Relaxed structures from a DFT study of Cr on Si's site in Si2N2O (Cmc21)

They can include metastable forms and reference structures, such as a clean host or a free molecule. Learned potentials proposed many of the starting structures, and made any amorphous part.

A periodic cell (CrN64O32Si63, charge -2, net moment 4 μB), relaxed in DD-r2SCAN (31.1% exact exchange):
160
Lattice="-4.4162 -8.2106 -9.6588 4.4162 8.2106 -9.6588 13.2486 2.7369 0" pbc="T T T"
N 11.311 2.065 -17.651
N 1.911 -0.68 -17.649
N 6.375 2.069 -17.649
O 8.853 1.125 -17.167
O 13.247 3.881 -17.101
Si 1.564 0.822 -16.88
Si 7.295 0.822 -16.906
Si 10.416 0.813 -16.896
Si 11.675 3.56 -16.865
N 10.795 0.65 -15.252
N 2.474 -2.063 -15.234
N 2.02 0.677 -15.245
N 6.96 0.696 -15.234
N 2.506 3.404 -15.227
N 6.357 3.445 -15.239
N 11.278 3.406 -15.223
O 4.496 1.596 -14.857
O 8.821 4.362 -14.903
O 8.836 -1.163 -14.751
O 0.023 -1.09 -14.83
Si 1.563 -0.799 -14.49
Si 7.287 -0.816 -14.486
Si 10.399 -0.831 -14.481
Si 2.955 1.909 -14.499
Si 6.03 1.933 -14.505
Si 7.304 4.68 -14.517
Si 10.366 4.67 -14.468
Si 11.703 1.909 -14.449
N 10.536 4.905 -12.861
N 2.472 -3.417 -12.821
N 6.354 -3.413 -12.825
N 10.699 -0.759 -12.804
N 1.983 -0.677 -12.842
N 6.908 -0.667 -12.823
N 11.437 1.876 -12.831
N 2.828 2.036 -12.803
N 6.37 2.078 -12.832
O 13.601 4.168 -12.811
N 6.996 4.815 -12.833
N 15.214 7.502 -12.81
O -0.016 -4.357 -12.311
O 4.428 -1.615 -12.312
O 8.858 1.129 -12.297
O 4.504 4.03 -12.286
Si 1.682 0.894 -12.183
O 8.779 6.838 -12.171
Si -1.584 -4.678 -12.07
Si 1.551 -4.651 -12.072
Si 2.858 -1.912 -12.082
Si 5.991 -1.909 -12.077
Si 7.301 0.836 -12.075
Si 10.448 0.808 -12.073
Si 2.967 3.574 -12.075
Si 6.045 3.595 -12.082
Si 7.266 6.334 -12.057
Si 10.325 6.318 -12.068
Cr 11.965 3.654 -11.989
N 1.913 0.7 -10.463
N -1.936 -4.824 -10.4
N 1.926 -4.791 -10.407
N 6.867 -4.798 -10.417
N 6.35 -2.058 -10.414
N 2.476 -2.045 -10.421
N 10.767 0.638 -10.383
N 6.903 0.676 -10.416
N 2.524 3.423 -10.421
N 6.367 3.404 -10.411
N 6.818 6.138 -10.413
N 10.751 6.16 -10.388
N 11.339 8.897 -10.399
N 15.18 8.885 -10.41
N 11.236 3.379 -10.18
O 0.012 -6.625 -9.878
O 4.402 -3.859 -9.895
O -0.016 -1.168 -9.861
O 8.827 -1.174 -9.883
O 4.418 1.584 -9.876
O 8.793 4.415 -9.871
O 4.388 7.101 -9.899
O 13.256 7.06 -9.885
Si -1.557 -6.316 -9.652
Si 1.577 -6.298 -9.652
Si 5.97 -3.555 -9.656
Si 2.837 -3.542 -9.664
Si 1.533 -0.801 -9.695
Si 7.272 -0.824 -9.662
Si 2.845 1.907 -9.678
Si 5.985 1.909 -9.66
Si 11.682 7.372 -9.656
Si 14.822 7.376 -9.668
Si 16.075 10.133 -9.652
Si 10.393 -0.843 -9.649
Si 11.654 1.902 -9.613
Si 10.373 4.647 -9.624
Si 7.24 4.665 -9.648
Si 5.951 7.388 -9.65
N -1.933 -6.167 -7.993
N 2.46 -3.396 -8.005
N 6.358 -3.416 -8.004
N 1.934 -0.654 -8.025
N 6.883 -0.67 -8.01
N 10.747 -0.714 -7.973
N 2.457 2.061 -8.013
N 6.363 2.06 -7.995
N 6.872 4.804 -7.983
N 11.312 7.535 -7.984
N 15.2 7.528 -8.008
N 11.352 1.991 -7.908
N 10.707 4.804 -7.932
O -0.001 -4.351 -7.489
O 4.41 -1.597 -7.51
O 8.834 1.117 -7.471
O 4.413 3.846 -7.481
O 13.222 3.888 -7.47
O 8.812 6.65 -7.465
Si 2.844 -1.891 -7.264
Si 5.977 -1.915 -7.253
Si 1.537 0.829 -7.257
Si -1.563 -4.669 -7.237
Si 1.566 -4.642 -7.243
Si 7.27 0.814 -7.238
Si 10.395 0.788 -7.211
Si 2.846 3.55 -7.247
Si 11.653 3.547 -7.249
Si 5.978 3.553 -7.237
Si 7.253 6.304 -7.233
Si 10.374 6.311 -7.223
N 6.364 -2.051 -5.617
N 2.468 -2.035 -5.598
N 1.922 0.678 -5.591
N 6.903 0.672 -5.576
N 2.481 3.397 -5.583
N 6.348 3.407 -5.574
N 11.3 3.416 -5.567
N 10.745 6.177 -5.556
N 10.745 0.653 -5.543
O -0.021 -1.14 -5.093
O 4.419 1.586 -5.067
O 8.824 4.338 -5.055
O 8.832 -1.147 -5.045
Si 10.394 -0.858 -4.805
Si 1.538 -0.821 -4.84
Si 7.26 -0.845 -4.813
Si 2.853 1.899 -4.832
Si 5.985 1.901 -4.823
Si 11.666 1.908 -4.833
Si 7.258 4.654 -4.826
Si 10.39 4.659 -4.829
N 1.875 -0.693 -3.172
N 6.877 -0.657 -3.159
N 2.492 2.022 -3.165
N 11.319 2.049 -3.162
N 6.36 2.065 -3.16
O 8.845 1.121 -2.661
O 13.238 3.889 -2.631
Si 1.552 0.811 -2.413
Si 7.275 0.818 -2.413
Si 10.406 0.801 -2.417
Si 11.676 3.555 -2.414
N 1.938 0.664 -0.751

A periodic cell (CrN64O32Si63, net moment 2 μB), relaxed in r2SCAN:
160
Lattice="-4.4423 -8.2515 -9.7119 4.4423 8.2515 -9.7119 13.327 2.7505 0" pbc="T T T"
N 1.931 -0.681 -17.742
N 6.385 2.067 -17.747
N 11.386 2.07 -17.746
O 8.889 1.157 -17.259
O 13.326 3.917 -17.231
Si 1.57 0.831 -16.986
Si 7.321 0.828 -16.997
Si 10.458 0.824 -16.999
Si 11.754 3.583 -16.993
N 2.499 -2.066 -15.317
N 1.951 0.689 -15.312
N 6.971 0.688 -15.319
N 10.827 0.674 -15.328
N 2.516 3.432 -15.316
N 6.369 3.442 -15.32
N 11.378 3.437 -15.316
O 4.469 1.573 -14.872
O 8.863 4.338 -14.896
O 8.888 -1.172 -14.818
O 0.002 -1.144 -14.822
Si 1.573 -0.822 -14.564
Si 7.321 -0.828 -14.565
Si 10.457 -0.834 -14.564
Si 2.912 1.921 -14.578
Si 6.027 1.923 -14.575
Si 11.752 1.918 -14.573
Si 7.308 4.681 -14.58
Si 10.419 4.68 -14.599
N 2.5 -3.436 -12.891
N 6.377 -3.435 -12.892
N 1.956 -0.682 -12.891
N 6.947 -0.681 -12.892
N 10.812 -0.7 -12.885
N 11.392 2.02 -12.9
N 2.638 2.063 -12.887
N 6.379 2.072 -12.896
N 6.985 4.823 -12.895
N 10.698 4.868 -12.922
N 15.275 7.556 -12.887
O 13.478 4.068 -12.459
O -0.003 -4.344 -12.388
O 4.444 -1.591 -12.388
O 8.884 1.161 -12.381
O 4.478 3.977 -12.376
O 8.853 6.757 -12.344
Cr 11.82 3.651 -12.151
Si -1.573 -4.682 -12.135
Si 1.567 -4.674 -12.137
Si 2.877 -1.929 -12.137
Si 6.015 -1.922 -12.14
Si 1.677 0.846 -12.147
Si 7.313 0.831 -12.139
Si 10.451 0.813 -12.126
Si 2.918 3.593 -12.135
Si 6.038 3.591 -12.141
Si 7.297 6.346 -12.133
Si 10.414 6.371 -12.131
N -1.937 -4.828 -10.459
N 1.936 -4.821 -10.462
N 6.937 -4.819 -10.465
N 2.502 -2.071 -10.464
N 6.379 -2.068 -10.465
N 1.973 0.679 -10.465
N 6.95 0.682 -10.466
N 10.825 0.665 -10.452
N 2.523 3.434 -10.466
N 6.396 3.43 -10.466
N 6.919 6.182 -10.463
N 10.83 6.182 -10.468
N 11.395 8.933 -10.464
N 15.264 8.931 -10.463
N 11.359 3.414 -10.39
O 0.002 -6.673 -9.957
O 4.438 -3.913 -9.96
O 0.002 -1.152 -9.97
O 8.883 -1.174 -9.96
O 4.456 1.593 -9.951
O 8.874 4.368 -9.959
O 4.432 7.096 -9.957
O 13.333 7.08 -9.959
Si -1.568 -6.339 -9.707
Si 1.572 -6.335 -9.709
Si 2.868 -3.582 -9.709
Si 6.008 -3.579 -9.712
Si 1.574 -0.827 -9.715
Si 7.315 -0.83 -9.714
Si 10.452 -0.844 -9.703
Si 2.888 1.925 -9.702
Si 6.026 1.923 -9.709
Si 11.756 1.899 -9.692
Si 7.304 4.68 -9.707
Si 10.442 4.68 -9.695
Si 6.001 7.425 -9.704
Si 11.764 7.419 -9.71
Si 14.904 7.416 -9.714
Si 16.19 10.175 -9.71
N -1.938 -6.189 -8.033
N 2.498 -3.431 -8.036
N 6.38 -3.431 -8.039
N 1.932 -0.68 -8.039
N 6.944 -0.678 -8.042
N 10.815 -0.694 -8.027
N 11.404 2.047 -8.012
N 2.503 2.068 -8.033
N 6.39 2.072 -8.035
N 6.942 4.822 -8.032
N 10.809 4.82 -8.02
N 11.389 7.567 -8.036
N 15.271 7.565 -8.039
O -0.002 -4.342 -7.544
O 4.436 -1.585 -7.544
O 8.888 1.159 -7.535
O 4.444 3.908 -7.534
O 13.321 3.919 -7.534
O 8.88 6.673 -7.528
Si -1.569 -4.677 -7.282
Si 1.567 -4.672 -7.285
Si 2.866 -1.917 -7.286
Si 6.008 -1.914 -7.294
Si 1.563 0.832 -7.284
Si 7.317 0.83 -7.283
Si 10.453 0.818 -7.272
Si 2.874 3.579 -7.279
Si 6.014 3.58 -7.28
Si 11.751 3.576 -7.28
Si 7.31 6.334 -7.278
Si 10.45 6.336 -7.275
N 2.495 -2.057 -5.611
N 6.376 -2.059 -5.623
N 1.931 0.686 -5.609
N 6.952 0.683 -5.608
N 10.812 0.676 -5.596
N 2.509 3.431 -5.605
N 6.378 3.433 -5.605
N 11.381 3.433 -5.605
N 10.819 6.191 -5.602
O -0.011 -1.162 -5.121
O 8.884 -1.175 -5.095
O 4.444 1.582 -5.104
O 8.881 4.343 -5.105
Si 1.555 -0.825 -4.859
Si 7.312 -0.832 -4.856
Si 2.873 1.917 -4.853
Si 6.014 1.919 -4.854
Si 11.748 1.92 -4.855
Si 7.31 4.673 -4.854
Si 10.451 4.675 -4.854
Si 10.455 -0.84 -4.847
N 1.905 -0.687 -3.181
N 6.939 -0.676 -3.182
N 2.505 2.058 -3.178
N 6.384 2.068 -3.179
N 11.391 2.064 -3.178
O 8.89 1.153 -2.683
O 13.319 3.925 -2.67
Si 1.56 0.829 -2.425
Si 7.319 0.831 -2.428
Si 10.46 0.821 -2.427
Si 11.751 3.579 -2.426
N 1.935 0.68 -0.751

A periodic cell (CrN64O32Si63, charge -1, net moment 3 μB), relaxed in r2SCAN:
160
Lattice="-4.4423 -8.2515 -9.7119 4.4423 8.2515 -9.7119 13.327 2.7505 0" pbc="T T T"
N 1.924 -0.682 -17.745
N 6.397 2.07 -17.746
N 11.387 2.072 -17.747
O 8.899 1.151 -17.263
O 13.328 3.918 -17.222
Si 1.573 0.831 -16.981
Si 7.332 0.825 -16.998
Si 10.469 0.824 -16.992
Si 11.752 3.582 -16.979
N 2.497 -2.07 -15.318
N 1.99 0.687 -15.32
N 6.992 0.693 -15.316
N 10.842 0.67 -15.327
N 2.523 3.428 -15.313
N 11.37 3.431 -15.318
N 6.388 3.452 -15.322
O 0.013 -1.131 -14.859
O 4.5 1.583 -14.922
O 8.879 4.358 -14.923
O 8.891 -1.177 -14.822
Si 1.574 -0.814 -14.567
Si 7.328 -0.825 -14.563
Si 10.461 -0.83 -14.561
Si 2.949 1.92 -14.581
Si 6.048 1.932 -14.582
Si 7.335 4.692 -14.587
Si 10.441 4.682 -14.567
Si 11.763 1.926 -14.546
N 2.498 -3.437 -12.89
N 6.382 -3.434 -12.89
N 1.981 -0.682 -12.904
N 6.949 -0.677 -12.89
N 10.794 -0.715 -12.879
N 11.428 1.983 -12.895
N 2.762 2.056 -12.88
N 6.382 2.079 -12.898
N 7.012 4.828 -12.899
N 10.701 4.876 -12.922
N 15.281 7.545 -12.881
O 13.586 4.125 -12.75
O -0.008 -4.352 -12.387
O 4.451 -1.602 -12.385
O 8.889 1.158 -12.374
O 4.503 4.035 -12.37
O 8.858 6.789 -12.313
Si 1.68 0.879 -12.216
Si -1.582 -4.683 -12.135
Si 1.564 -4.675 -12.137
Si 2.878 -1.925 -12.143
Si 6.021 -1.921 -12.139
Si 7.322 0.837 -12.138
Si 10.47 0.827 -12.127
Si 2.954 3.596 -12.139
Si 6.054 3.604 -12.145
Cr 11.928 3.651 -12.102
Si 10.418 6.338 -12.134
Si 7.311 6.352 -12.131
N -1.94 -4.834 -10.458
N 1.935 -4.819 -10.463
N 6.926 -4.819 -10.467
N 2.492 -2.061 -10.472
N 6.38 -2.067 -10.465
N 1.931 0.699 -10.502
N 6.945 0.682 -10.466
N 2.535 3.44 -10.472
N 6.388 3.428 -10.465
N 6.894 6.18 -10.469
N 10.828 6.173 -10.455
N 11.401 8.932 -10.458
N 15.262 8.932 -10.464
N 10.817 0.654 -10.442
N 11.304 3.392 -10.305
O 0.007 -6.672 -9.951
O 4.432 -3.9 -9.962
O -0.02 -1.154 -9.967
O 8.878 -1.187 -9.95
O 4.424 7.108 -9.962
O 13.335 7.078 -9.953
O 4.444 1.579 -9.944
O 8.85 4.4 -9.946
Si -1.566 -6.341 -9.707
Si 1.579 -6.335 -9.707
Si 2.86 -3.57 -9.715
Si 6.005 -3.576 -9.71
Si 1.548 -0.811 -9.74
Si 7.313 -0.83 -9.712
Si 10.449 -0.847 -9.7
Si 2.869 1.919 -9.721
Si 6.016 1.92 -9.71
Si 11.724 1.907 -9.668
Si 7.287 4.685 -9.704
Si 10.429 4.663 -9.678
Si 5.993 7.427 -9.706
Si 11.758 7.407 -9.709
Si 14.907 7.415 -9.716
Si 16.182 10.178 -9.708
N 1.926 -0.669 -8.059
N -1.935 -6.193 -8.035
N 2.49 -3.423 -8.043
N 6.382 -3.431 -8.042
N 6.936 -0.676 -8.044
N 10.809 -0.707 -8.02
N 11.423 2.017 -7.968
N 2.486 2.069 -8.047
N 6.39 2.07 -8.035
N 6.926 4.826 -8.029
N 10.78 4.818 -7.99
N 11.388 7.565 -8.03
N 15.277 7.567 -8.043
O 4.433 -1.584 -7.555
O 0.001 -4.348 -7.539
O 8.888 1.15 -7.525
O 4.44 3.892 -7.532
O 13.307 3.925 -7.525
O 8.872 6.686 -7.52
Si -1.568 -4.683 -7.279
Si 1.573 -4.669 -7.284
Si 2.861 -1.906 -7.299
Si 6.006 -1.918 -7.291
Si 1.55 0.834 -7.292
Si 7.315 0.826 -7.279
Si 10.454 0.804 -7.255
Si 2.867 3.573 -7.284
Si 6.011 3.576 -7.277
Si 11.736 3.57 -7.277
Si 7.303 6.336 -7.277
Si 10.441 6.337 -7.266
N 2.494 -2.051 -5.622
N 6.381 -2.058 -5.631
N 1.929 0.685 -5.616
N 6.951 0.68 -5.604
N 10.807 0.666 -5.579
N 2.505 3.426 -5.608
N 6.378 3.429 -5.604
N 11.379 3.433 -5.594
N 10.813 6.199 -5.59
O -0.013 -1.163 -5.117
O 8.884 -1.173 -5.092
O 4.443 1.581 -5.103
O 8.88 4.344 -5.098
Si 1.555 -0.826 -4.862
Si 2.87 1.915 -4.857
Si 6.015 1.914 -4.851
Si 11.745 1.916 -4.853
Si 7.307 4.674 -4.854
Si 10.451 4.677 -4.851
Si 10.454 -0.853 -4.838
Si 7.309 -0.842 -4.847
N 1.907 -0.688 -3.186
N 6.935 -0.676 -3.177
N 2.505 2.052 -3.18
N 6.385 2.068 -3.176
N 11.391 2.059 -3.174
O 8.89 1.148 -2.682
O 13.32 3.919 -2.664
Si 1.563 0.824 -2.427
Si 7.316 0.822 -2.426
Si 10.459 0.813 -2.427
Si 11.75 3.575 -2.425
N 1.939 0.678 -0.753

A periodic cell (CrN64O32Si63, charge -2, net moment 4 μB), relaxed in r2SCAN:
160
Lattice="-4.4423 -8.2515 -9.7119 4.4423 8.2515 -9.7119 13.327 2.7505 0" pbc="T T T"
N 1.918 -0.685 -17.744
N 6.404 2.077 -17.744
N 11.387 2.073 -17.747
O 8.904 1.15 -17.269
O 13.327 3.915 -17.208
Si 1.573 0.828 -16.974
Si 7.338 0.829 -16.999
Si 10.474 0.821 -16.989
Si 11.748 3.579 -16.96
N 2.495 -2.071 -15.316
N 2.021 0.682 -15.327
N 7.003 0.701 -15.316
N 10.848 0.659 -15.332
N 2.526 3.423 -15.307
N 11.353 3.426 -15.31
N 6.388 3.463 -15.32
O 8.877 4.364 -14.976
O 0.019 -1.112 -14.911
O 4.517 1.589 -14.937
O 8.887 -1.182 -14.838
Si 1.568 -0.806 -14.57
Si 7.33 -0.822 -14.565
Si 10.458 -0.834 -14.56
Si 2.966 1.916 -14.572
Si 6.059 1.941 -14.583
Si 7.351 4.698 -14.592
Si 11.769 1.923 -14.531
Si 10.433 4.689 -14.537
N 2.493 -3.433 -12.889
N 6.383 -3.432 -12.892
N 10.76 -0.755 -12.873
N 1.973 -0.678 -12.908
N 6.952 -0.673 -12.892
N 11.491 1.904 -12.9
N 2.831 2.041 -12.866
N 6.397 2.086 -12.899
O 13.662 4.228 -12.897
N 7.037 4.836 -12.899
N 10.62 4.904 -12.918
N 15.294 7.539 -12.877
O -0.015 -4.359 -12.388
O 4.45 -1.602 -12.393
O 8.905 1.151 -12.371
O 4.522 4.058 -12.363
O 8.84 6.871 -12.259
Si 1.658 0.9 -12.242
Si -1.591 -4.694 -12.136
Si 1.559 -4.671 -12.138
Si 2.872 -1.915 -12.148
Si 6.02 -1.916 -12.143
Si 7.34 0.841 -12.139
Si 10.5 0.819 -12.136
Si 2.977 3.589 -12.14
Si 6.072 3.614 -12.146
Cr 12.068 3.623 -12.056
Si 10.396 6.336 -12.139
Si 7.316 6.364 -12.124
N -1.942 -4.841 -10.456
N 1.931 -4.811 -10.462
N 6.919 -4.82 -10.471
N 2.502 -2.051 -10.475
N 6.379 -2.066 -10.469
N 1.907 0.705 -10.512
N 6.946 0.682 -10.469
N 2.541 3.441 -10.474
N 6.394 3.424 -10.464
N 6.879 6.172 -10.466
N 11.41 8.943 -10.455
N 15.264 8.931 -10.465
N 10.822 0.65 -10.439
N 10.808 6.191 -10.445
N 11.34 3.403 -10.246
O 4.43 -3.898 -9.958
O 4.419 7.116 -9.964
O 0.01 -6.67 -9.943
O -0.01 -1.224 -9.89
O 8.879 -1.191 -9.948
O 4.44 1.575 -9.94
O 8.853 4.402 -9.941
O 13.333 7.082 -9.949
Si -1.565 -6.345 -9.705
Si 1.583 -6.33 -9.706
Si 2.857 -3.56 -9.717
Si 6.005 -3.575 -9.71
Si 1.541 -0.809 -9.741
Si 7.315 -0.829 -9.714
Si 10.452 -0.843 -9.701
Si 2.859 1.914 -9.728
Si 6.014 1.917 -9.712
Si 11.736 1.911 -9.667
Si 7.293 4.683 -9.702
Si 10.442 4.664 -9.685
Si 5.99 7.422 -9.703
Si 11.75 7.407 -9.711
Si 14.906 7.412 -9.72
Si 16.177 10.181 -9.705
N 1.947 -0.657 -8.062
N 2.48 2.071 -8.051
N -1.936 -6.197 -8.034
N 2.484 -3.414 -8.046
N 6.39 -3.434 -8.047
N 6.933 -0.676 -8.05
N 10.804 -0.716 -8.015
N 11.421 2.005 -7.952
N 6.39 2.068 -8.036
N 6.926 4.825 -8.026
N 10.768 4.824 -7.979
N 11.387 7.571 -8.026
N 15.28 7.565 -8.048
O 4.44 -1.591 -7.557
O -0.001 -4.354 -7.537
O 8.885 1.142 -7.519
O 4.44 3.888 -7.53
O 13.303 3.921 -7.517
O 8.867 6.698 -7.515
Si -1.571 -4.688 -7.275
Si 1.574 -4.663 -7.282
Si 2.866 -1.9 -7.3
Si 6.014 -1.925 -7.289
Si 1.547 0.835 -7.292
Si 7.313 0.821 -7.277
Si 10.454 0.798 -7.25
Si 2.865 3.572 -7.285
Si 6.012 3.574 -7.277
Si 11.726 3.566 -7.288
Si 7.301 6.337 -7.273
Si 10.436 6.341 -7.266
N 6.396 -2.062 -5.641
N 2.493 -2.044 -5.623
N 1.927 0.685 -5.615
N 6.949 0.677 -5.603
N 10.804 0.66 -5.572
N 2.503 3.419 -5.61
N 6.379 3.427 -5.603
N 11.375 3.435 -5.595
N 10.804 6.208 -5.586
O -0.018 -1.162 -5.126
O 8.885 -1.165 -5.087
O 4.445 1.58 -5.102
O 8.877 4.344 -5.091
Si 1.549 -0.827 -4.863
Si 2.871 1.91 -4.856
Si 11.74 1.917 -4.858
Si 7.303 4.677 -4.852
Si 10.45 4.68 -4.855
Si 7.306 -0.851 -4.84
Si 10.454 -0.861 -4.831
Si 6.018 1.91 -4.849
N 1.885 -0.697 -3.184
N 6.929 -0.667 -3.174
N 2.513 2.035 -3.178
N 6.39 2.073 -3.175
N 11.393 2.058 -3.176
O 8.896 1.146 -2.683
O 13.318 3.924 -2.657
Si 1.561 0.818 -2.426
Si 7.318 0.822 -2.426
Si 10.465 0.807 -2.429
Si 11.747 3.575 -2.427
N 1.942 0.672 -0.752
